Relaxed structures from a DFT study of an adlayer of atomic O on Al/Rh-terminated RhAl(110)

They can include metastable forms and reference structures, such as a clean host or a free molecule. Learned potentials proposed many of the starting structures, and made any amorphous part.

A slab (Al32O14Rh32), relaxed in rev-vdW-DF2 with the first 32 atoms held:
78
Lattice="10.3569 0 0 -3.4523 9.7646 0 0 0 22.5" pbc="T T F"
Rh 0.863 1.221 6
Al 3.452 1.221 6
Rh 6.042 1.221 6
Al 8.631 1.221 6
Al 0 3.662 6
Rh 2.589 3.662 6
Al 5.178 3.662 6
Rh 7.768 3.662 6
Rh -0.863 6.103 6
Al 1.726 6.103 6
Rh 4.315 6.103 6
Al 6.905 6.103 6
Al -1.726 8.544 6
Rh 0.863 8.544 6
Al 3.452 8.544 6
Rh 6.042 8.544 6
Al 0 0 8.114
Rh 2.589 0 8.114
Al 5.178 0 8.114
Rh 7.768 0 8.114
Rh -0.863 2.441 8.114
Al 1.726 2.441 8.114
Rh 4.315 2.441 8.114
Al 6.905 2.441 8.114
Al -1.726 4.882 8.114
Rh 0.863 4.882 8.114
Al 3.452 4.882 8.114
Rh 6.042 4.882 8.114
Rh -2.589 7.324 8.114
Al 0 7.324 8.114
Rh 2.589 7.324 8.114
Al 5.179 7.324 8.114
Al 8.578 1.168 10.098
Al 1.776 6.137 10.127
Al 6.989 6.149 10.138
Al 3.45 8.547 10.149
Rh 0.865 1.244 10.193
Al 3.42 1.187 10.219
Rh 5.983 1.202 10.173
Rh 2.566 3.644 10.177
Rh 7.802 3.684 10.204
Rh -0.821 6.086 10.172
Rh 4.352 6.112 10.179
Al -1.74 8.566 10.219
Rh 0.817 8.557 10.227
Al 0.001 3.64 10.295
Al 5.157 3.668 10.334
Rh 6.045 8.525 10.252
Rh 7.652 0.009 12.147
Rh 9.309 2.065 12.107
Rh 1.092 5.101 12.11
Rh 2.662 7.36 12.099
Rh 2.416 0.034 12.207
O 5.473 3.601 12.167
Rh 6.107 5.493 12.188
Rh -2.301 7.233 12.173
Rh 3.83 2.383 12.253
Al 1.406 2.627 13.116
Al -1.532 4.682 13.096
O 7.732 1.707 13.299
O -0.131 3.607 13.296
O -0.744 6.248 13.305
O 2.653 8.99 13.254
Al 4.722 0.29 13.449
Al 6.435 2.856 13.531
Al -3.208 9.299 13.605
O 2.544 3.896 13.684
O 5.402 9.01 13.703
O 1.064 1.046 13.824
O 7.295 4.375 13.87
Al 0.553 7.262 13.923
Al 5.654 7.258 13.913
O 0.043 8.931 14.005
O 5.065 1.878 14.091
Al 2.898 5.526 14.249
O 7.387 7.643 14.243
O 4.511 6.088 14.434
O 1.608 6.406 14.973

A slab (Al32O14Rh32), relaxed in rev-vdW-DF2 with the first 32 atoms held:
78
Lattice="10.3569 0 0 -3.4523 9.7646 0 0 0 22.5" pbc="T T F"
Rh 0.863 1.221 6
Al 3.452 1.221 6
Rh 6.042 1.221 6
Al 8.631 1.221 6
Al 0 3.662 6
Rh 2.589 3.662 6
Al 5.178 3.662 6
Rh 7.768 3.662 6
Rh -0.863 6.103 6
Al 1.726 6.103 6
Rh 4.315 6.103 6
Al 6.905 6.103 6
Al -1.726 8.544 6
Rh 0.863 8.544 6
Al 3.452 8.544 6
Rh 6.042 8.544 6
Al 0 0 8.114
Rh 2.589 0 8.114
Al 5.178 0 8.114
Rh 7.768 0 8.114
Rh -0.863 2.441 8.114
Al 1.726 2.441 8.114
Rh 4.315 2.441 8.114
Al 6.905 2.441 8.114
Al -1.726 4.882 8.114
Rh 0.863 4.882 8.114
Al 3.452 4.882 8.114
Rh 6.042 4.882 8.114
Rh -2.589 7.324 8.114
Al 0 7.324 8.114
Rh 2.589 7.324 8.114
Al 5.179 7.324 8.114
Al 8.61 1.16 10.1
Al 6.884 6.043 10.1
Rh 0.891 1.24 10.218
Rh 6.049 1.176 10.247
Al 3.472 1.275 10.164
Rh 7.798 3.636 10.161
Rh 2.556 3.684 10.186
Al 5.218 3.655 10.167
Rh -0.835 6.123 10.218
Rh 4.323 6.058 10.247
Al 1.746 6.158 10.164
Al 3.492 8.537 10.167
Rh 6.072 8.518 10.161
Rh 0.83 8.566 10.187
Al -0.01 3.692 10.353
Al -1.736 8.575 10.353
Rh 9.276 2.111 12.106
Rh 4.394 2.557 12.137
Rh 7.55 6.993 12.105
Rh 2.669 7.439 12.137
Rh 2.855 0.283 12.23
Rh 6.188 4.778 12.192
Rh 1.129 5.165 12.23
Rh 4.462 9.66 12.192
Al 5.479 0.382 12.884
Al 3.754 5.265 12.884
Al 1.748 2.512 13.052
O 0.21 3.459 13.084
Al 0.021 7.394 13.052
O -1.517 8.341 13.085
O 9.585 0.463 13.205
O 7.859 5.345 13.206
O 5.908 3.121 13.35
O 2.892 3.803 13.401
O 4.182 8.003 13.35
O 1.166 8.685 13.401
Al -1.089 4.516 13.914
Al -2.815 9.398 13.915
O 1.75 1.04 14.007
O 0.023 5.922 14.007
O 6.712 0.707 14.106
Al 7.254 2.338 14.133
O 4.986 5.59 14.107
Al 5.528 7.221 14.134
O 8.494 3.26 14.843
O 6.769 8.142 14.844

A slab (Al32O14Rh32), relaxed in rev-vdW-DF2 with the first 32 atoms held:
78
Lattice="10.3569 0 0 -3.4523 9.7646 0 0 0 22.5" pbc="T T F"
Rh 0.863 1.221 6
Al 3.452 1.221 6
Rh 6.042 1.221 6
Al 8.631 1.221 6
Al 0 3.662 6
Rh 2.589 3.662 6
Al 5.178 3.662 6
Rh 7.768 3.662 6
Rh -0.863 6.103 6
Al 1.726 6.103 6
Rh 4.315 6.103 6
Al 6.905 6.103 6
Al -1.726 8.544 6
Rh 0.863 8.544 6
Al 3.452 8.544 6
Rh 6.042 8.544 6
Al 0 0 8.114
Rh 2.589 0 8.114
Al 5.178 0 8.114
Rh 7.768 0 8.114
Rh -0.863 2.441 8.114
Al 1.726 2.441 8.114
Rh 4.315 2.441 8.114
Al 6.905 2.441 8.114
Al -1.726 4.882 8.114
Rh 0.863 4.882 8.114
Al 3.452 4.882 8.114
Rh 6.042 4.882 8.114
Rh -2.589 7.324 8.114
Al 0 7.324 8.114
Rh 2.589 7.324 8.114
Al 5.179 7.324 8.114
Al 8.622 1.307 10.072
Al 6.896 6.189 10.072
Rh 6.031 1.142 10.231
Rh 0.878 1.198 10.198
Al 3.425 1.188 10.165
Al 0.029 3.637 10.207
Rh 2.638 3.627 10.206
Rh 7.788 3.702 10.168
Rh 4.306 6.024 10.232
Rh -0.848 6.08 10.197
Al 1.699 6.07 10.165
Al -1.697 8.519 10.207
Rh 0.912 8.509 10.205
Rh 6.061 8.584 10.168
Al 5.203 3.572 10.313
Al 3.477 8.454 10.313
Rh 7.992 0.256 12.063
Rh 0.925 4.796 12.12
Rh 6.267 5.138 12.064
Rh -0.801 9.678 12.119
Rh 4.162 2.163 12.229
Rh 9.431 2.404 12.156
Rh 2.435 7.046 12.229
Rh 7.705 7.287 12.156
Al 3.555 4.789 12.963
Al 1.828 9.672 12.964
O 5.07 3.87 13.305
O 3.343 8.753 13.305
O 9.286 0.847 13.413
O 7.563 5.73 13.412
O 2.377 3.598 13.561
O 0.65 8.481 13.562
O -0.342 3.831 13.726
O -2.068 8.715 13.727
O 5.472 1.343 13.97
O 3.746 6.226 13.969
Al 0.989 2.696 14.091
Al -0.738 7.579 14.09
Al 4.524 7.753 14.15
Al 6.251 2.871 14.153
Al -1.69 4.793 14.465
Al -3.416 9.677 14.464
O 7.541 3.546 15.002
O 5.814 8.43 14.998
O 0.906 1.315 15.077
O -0.823 6.199 15.078

A slab (Al32O14Rh32), relaxed in rev-vdW-DF2 with the first 32 atoms held:
78
Lattice="10.3569 0 0 -3.4523 9.7646 0 0 0 22.5" pbc="T T F"
Rh 0.863 1.221 6
Al 3.452 1.221 6
Rh 6.042 1.221 6
Al 8.631 1.221 6
Al 0 3.662 6
Rh 2.589 3.662 6
Al 5.178 3.662 6
Rh 7.768 3.662 6
Rh -0.863 6.103 6
Al 1.726 6.103 6
Rh 4.315 6.103 6
Al 6.905 6.103 6
Al -1.726 8.544 6
Rh 0.863 8.544 6
Al 3.452 8.544 6
Rh 6.042 8.544 6
Al 0 0 8.114
Rh 2.589 0 8.114
Al 5.178 0 8.114
Rh 7.768 0 8.114
Rh -0.863 2.441 8.114
Al 1.726 2.441 8.114
Rh 4.315 2.441 8.114
Al 6.905 2.441 8.114
Al -1.726 4.882 8.114
Rh 0.863 4.882 8.114
Al 3.452 4.882 8.114
Rh 6.042 4.882 8.114
Rh -2.589 7.324 8.114
Al 0 7.324 8.114
Rh 2.589 7.324 8.114
Al 5.179 7.324 8.114
Al 8.585 1.175 10.114
Al 1.754 6.162 10.114
Rh 0.814 1.212 10.188
Al 3.413 1.249 10.195
Rh 6.034 1.227 10.22
Rh 2.581 3.712 10.188
Al 5.194 3.663 10.184
Rh 7.781 3.655 10.174
Rh -0.852 6.093 10.174
Rh 4.33 6.099 10.192
Al 6.907 6.102 10.208
Al -1.722 8.53 10.185
Rh 0.855 8.549 10.22
Al 3.458 8.541 10.166
Rh 6.05 8.532 10.192
Al -0.004 3.665 10.304
Rh 9.327 2.156 12.124
Rh 1.077 5.136 12.124
Rh 4.396 2.466 12.184
Rh 6.151 4.739 12.204
Rh -2.416 7.268 12.204
Rh 2.713 7.314 12.216
Rh -0.859 9.681 12.185
Rh 4.367 9.652 12.216
O 7.831 5.449 13.004
O 4.184 0.704 13.062
O 0.461 3.337 13.112
Al 6.875 2.381 13.198
Al 0.048 7.372 13.2
O 9.353 0.512 13.281
O 2.635 5.659 13.281
O 4.313 7.936 13.3
Al 1.878 2.334 13.484
Al -1.124 4.457 13.497
Al 3.958 4.586 13.57
Al -3.004 9.387 13.571
Al 2.054 9.533 13.657
Al 5.691 6.962 13.789
O 8.312 3.05 13.943
O -0.104 5.794 13.944
O 1.622 0.757 14.121
O 6.685 0.905 14.122
O 3.28 3.102 14.121
O 1.375 8.044 14.124
O 5.296 5.379 14.329
O 7.051 7.862 14.329

A slab (Al32O14Rh32), relaxed in rev-vdW-DF2 with the first 32 atoms held:
78
Lattice="10.3569 0 0 -3.4523 9.7646 0 0 0 22.5" pbc="T T F"
Rh 0.863 1.221 6
Al 3.452 1.221 6
Rh 6.042 1.221 6
Al 8.631 1.221 6
Al 0 3.662 6
Rh 2.589 3.662 6
Al 5.178 3.662 6
Rh 7.768 3.662 6
Rh -0.863 6.103 6
Al 1.726 6.103 6
Rh 4.315 6.103 6
Al 6.905 6.103 6
Al -1.726 8.544 6
Rh 0.863 8.544 6
Al 3.452 8.544 6
Rh 6.042 8.544 6
Al 0 0 8.114
Rh 2.589 0 8.114
Al 5.178 0 8.114
Rh 7.768 0 8.114
Rh -0.863 2.441 8.114
Al 1.726 2.441 8.114
Rh 4.315 2.441 8.114
Al 6.905 2.441 8.114
Al -1.726 4.882 8.114
Rh 0.863 4.882 8.114
Al 3.452 4.882 8.114
Rh 6.042 4.882 8.114
Rh -2.589 7.324 8.114
Al 0 7.324 8.114
Rh 2.589 7.324 8.114
Al 5.179 7.324 8.114
Al 8.633 1.254 10.113
Rh 2.617 3.607 10.139
Rh 4.344 6.079 10.069
Rh 0.846 1.217 10.227
Al 3.418 1.165 10.173
Rh 6.007 1.205 10.164
Rh 7.71 3.72 10.234
Rh -0.844 6.082 10.221
Al 1.751 6.111 10.193
Al 6.979 6.157 10.153
Rh 0.885 8.477 10.22
Al 3.444 8.544 10.173
Rh 6.069 8.53 10.239
Al 5.15 3.637 10.317
Al 0.004 3.657 10.329
Al -1.721 8.545 10.285
Rh 7.771 0.095 12.031
Rh 5.906 5.319 12.122
Rh 2.986 7.18 12.099
Rh 4.073 2.26 12.182
Rh 9.234 2.372 12.165
Rh 1.483 4.733 12.168
Rh -0.717 9.672 12.175
Rh -2.463 7.18 12.346
Al 6.445 2.908 13.123
Al 0.691 7.161 13.152
O 9.246 0.664 13.28
O 4.94 3.913 13.325
Al -2.999 9.615 13.337
O 5.687 1.371 13.444
O 7.365 5.591 13.408
Al -1.414 4.652 13.495
O -0.775 6.324 13.453
O 4.547 6.416 13.463
O 0.154 3.676 13.627
O 0.71 8.814 13.702
O 8 3.159 13.828
O 1.984 6.095 13.82
Al 2.349 9.434 13.8
O 1.616 1.033 13.921
Al 3.484 4.961 13.896
Al 4.969 8.105 13.944
Al 1.611 2.757 14.058
O 6.719 8.169 14.112
O 3.624 8.808 14.791
O 2.801 3.679 14.864

A slab (Al32O16Rh32), relaxed in rev-vdW-DF2 with the first 32 atoms held:
80
Lattice="10.3569 0 0 -3.4523 9.7646 0 0 0 22.5" pbc="T T F"
Rh 0.863 1.221 6
Al 3.452 1.221 6
Rh 6.042 1.221 6
Al 8.631 1.221 6
Al 0 3.662 6
Rh 2.589 3.662 6
Al 5.178 3.662 6
Rh 7.768 3.662 6
Rh -0.863 6.103 6
Al 1.726 6.103 6
Rh 4.315 6.103 6
Al 6.905 6.103 6
Al -1.726 8.544 6
Rh 0.863 8.544 6
Al 3.452 8.544 6
Rh 6.042 8.544 6
Al 0 0 8.114
Rh 2.589 0 8.114
Al 5.178 0 8.114
Rh 7.768 0 8.114
Rh -0.863 2.441 8.114
Al 1.726 2.441 8.114
Rh 4.315 2.441 8.114
Al 6.905 2.441 8.114
Al -1.726 4.882 8.114
Rh 0.863 4.882 8.114
Al 3.452 4.882 8.114
Rh 6.042 4.882 8.114
Rh -2.589 7.324 8.114
Al 0 7.324 8.114
Rh 2.589 7.324 8.114
Al 5.179 7.324 8.114
Al 8.635 1.142 10.136
Rh 2.548 3.687 10.118
Al 6.91 6.024 10.136
Rh 0.822 8.569 10.118
Rh 0.926 1.187 10.204
Rh 6.016 1.228 10.202
Al 3.479 1.322 10.167
Al 5.179 3.663 10.173
Rh -0.799 6.069 10.204
Rh 4.29 6.111 10.201
Al 1.754 6.204 10.167
Al 3.453 8.545 10.174
Al 0.039 3.639 10.337
Rh 7.839 3.578 10.265
Al -1.688 8.521 10.337
Rh 6.113 8.461 10.265
Rh 4.138 2.782 12.128
Rh 6.1 4.811 12.104
Rh 2.41 7.664 12.128
Rh 4.376 9.692 12.104
Rh 2.974 0.145 12.162
Rh 9.461 2.019 12.213
Rh 1.249 5.03 12.163
Rh 7.734 6.902 12.212
O 7.721 3.535 12.527
O 5.997 8.416 12.528
O 0.191 3.544 13.225
O -1.536 8.425 13.232
O 2.71 3.936 13.394
O 0.983 8.817 13.391
Al 1.699 2.354 13.531
Al -0.03 7.235 13.532
O 6.684 0.746 13.569
O 0.358 1.103 13.606
O 4.958 5.631 13.57
O -1.372 5.984 13.605
Al 4.821 0.849 13.758
Al -1.397 4.244 13.796
Al 3.094 5.731 13.76
Al -3.123 9.127 13.799
Al 6.954 2.496 13.936
Al 5.225 7.381 13.937
O 2.974 1.185 14.067
O 5.195 2.608 14.061
O 1.246 6.067 14.07
O 3.466 7.49 14.063
O 8.132 3.264 14.961
O 6.407 8.145 14.963

A slab (Al32O16Rh32), relaxed in rev-vdW-DF2 with the first 32 atoms held:
80
Lattice="10.3569 0 0 -3.4523 9.7646 0 0 0 22.5" pbc="T T F"
Rh 0.863 1.221 6
Al 3.452 1.221 6
Rh 6.042 1.221 6
Al 8.631 1.221 6
Al 0 3.662 6
Rh 2.589 3.662 6
Al 5.178 3.662 6
Rh 7.768 3.662 6
Rh -0.863 6.103 6
Al 1.726 6.103 6
Rh 4.315 6.103 6
Al 6.905 6.103 6
Al -1.726 8.544 6
Rh 0.863 8.544 6
Al 3.452 8.544 6
Rh 6.042 8.544 6
Al 0 0 8.114
Rh 2.589 0 8.114
Al 5.178 0 8.114
Rh 7.768 0 8.114
Rh -0.863 2.441 8.114
Al 1.726 2.441 8.114
Rh 4.315 2.441 8.114
Al 6.905 2.441 8.114
Al -1.726 4.882 8.114
Rh 0.863 4.882 8.114
Al 3.452 4.882 8.114
Rh 6.042 4.882 8.114
Rh -2.589 7.324 8.114
Al 0 7.324 8.114
Rh 2.589 7.324 8.114
Al 5.179 7.324 8.114
Al -0.013 3.615 10.132
Rh 7.809 3.619 10.112
Rh 2.561 3.705 10.117
Al 6.911 6.026 10.148
Rh 0.926 1.197 10.19
Rh 6.012 1.237 10.197
Al 8.643 1.175 10.169
Al 3.487 1.331 10.166
Al 5.207 3.67 10.184
Rh -0.812 6.047 10.194
Rh 4.3 6.109 10.219
Al 3.456 8.548 10.182
Rh 0.838 8.573 10.159
Rh 6.108 8.464 10.315
Al 1.737 6.176 10.4
Al -1.673 8.529 10.357
Rh 9.448 2.371 12.052
Rh 4.152 2.811 12.13
Rh 6.28 4.717 12.119
Rh 7.745 0.041 12.153
Rh 2.948 0.251 12.186
Rh 0.884 4.509 12.153
Rh 7.765 6.885 12.218
Rh 2.466 7.885 12.277
O 5.882 8.517 12.511
O 7.844 3.554 12.802
O 1.327 6.306 13.141
O -1.64 8.537 13.124
O 2.705 3.965 13.286
Al 3.192 5.714 13.441
O 5.029 5.715 13.382
Al -0.155 7.389 13.403
O 0.272 1.25 13.491
O 6.63 0.848 13.646
O 0.912 8.908 13.571
Al -3.222 9.274 13.702
Al 1.556 2.503 13.83
O -1.336 6.08 13.813
Al 4.726 0.945 13.861
Al 5.192 7.439 13.937
O 2.869 1.301 14.127
Al 6.899 2.592 14.124
O 5.126 2.694 14.14
O 0.318 3.798 14.2
Al -1.374 4.328 14.214
O 3.43 7.367 14.183
O 6.378 8.265 14.905
O 7.925 3.415 15.259
